Relaxed crystal structures

Cu2ZnGeO4 (Pc), relaxed in r2SCAN:
{"group": "Pn", "cell": {"a": 6.425, "b": 5.359, "c": 5.493, "beta": 91.1}, "sites": [["Ge", "2a", 0, 0.1672, 0], ["Cu", "2a", 0.5431, 0.2066, 0.0617], ["Zn", "2a", 0.261, 0.6668, 0.0068], ["Cu", "2a", 0.698, 0.7035, 0.0552], ["O", "2a", -0.0106, 0.1932, 0.3175], ["O", "2a", 0.5008, 0.1513, 0.414], ["O", "2a", 0.2794, 0.6875, 0.3631], ["O", "2a", 0.7357, 0.6864, 0.4083]]}

CuZnInF6 (R3), relaxed in r2SCAN:
{"group": "R3", "cell": {"a": 5.417, "c": 13.994}, "sites": [["In", "3a", 0, 0, 0], ["Zn", "3a", 0, 0, 0.493], ["Cu", "3a", 0, 0, 0.237], ["F", "9b", 0.6218, -0.0045, 0.2461], ["F", "9b", 0.3854, 0.0034, 0.7499]]}

CuZnScF6 (R3), relaxed in r2SCAN:
{"group": "R3", "cell": {"a": 5.361, "c": 13.927}, "sites": [["Sc", "3a", 0, 0, 0], ["Zn", "3a", 0, 0, 0.494], ["Cu", "3a", 0, 0, 0.2393], ["F", "9b", 0.6199, -0.0005, 0.2475], ["F", "9b", 0.3941, -0.0035, 0.7487]]}

Cu2ZnS3 (P63/mmc), relaxed in r2SCAN:
{"group": "P6_3/mmc", "cell": {"a": 3.864, "c": 16.338}, "sites": [["Zn", "2d", "2/3", "1/3", 0.25], ["Cu", "4f", "1/3", "2/3", 0.0991], ["S", "2c", "1/3", "2/3", 0.25], ["S", "4e", 0, 0, 0.0666]]}

Sr3CuZnN3 (I4mm), relaxed in r2SCAN:
{"group": "I4mm", "cell": {"a": 3.828, "c": 20.18}, "sites": [["N", "2a", 0, 0, 0], ["Zn", "2a", 0, 0, 0.09], ["N", "2a", 0, 0, 0.1795], ["Cu", "2a", 0, 0, 0.9062], ["N", "2a", 0, 0, 0.8175], ["Sr", "2a", 0, 0, 0.4889], ["Sr", "2a", 0, 0, 0.6926], ["Sr", "2a", 0, 0, 0.3084]]}

YCuZn2O4 (P-3m1), relaxed in r2SCAN:
{"group": "P-3m1", "cell": {"a": 3.394, "c": 10.741}, "sites": [["Y", "1a", 0, 0, 0], ["Cu", "1b", 0, 0, 0.5], ["Zn", "2d", "1/3", "2/3", 0.2848], ["O", "2d", "1/3", "2/3", 0.1033], ["O", "2c", 0, 0, 0.3298]]}

CuZn2InO4 (P-3m1), relaxed in r2SCAN:
{"group": "P-3m1", "cell": {"a": 3.276, "c": 10.905}, "sites": [["In", "1a", 0, 0, 0], ["Cu", "1b", 0, 0, 0.5], ["Zn", "2d", "1/3", "2/3", 0.2798], ["O", "2d", "1/3", "2/3", 0.0999], ["O", "2c", 0, 0, 0.3316]]}

AgCuZnO4 (Imma), relaxed in r2SCAN:
{"group": "Imma", "cell": {"a": 5.73, "b": 5.495, "c": 10.787}, "sites": [["Cu", "4a", 0, 0, 0], ["Ag", "4d", 0.25, 0.25, 0.75], ["Zn", "4e", 0, 0.25, 0.3893], ["O", "8h", 0, 0.0013, 0.7365], ["O", "8i", 0.2147, 0.25, 0.0061]]}
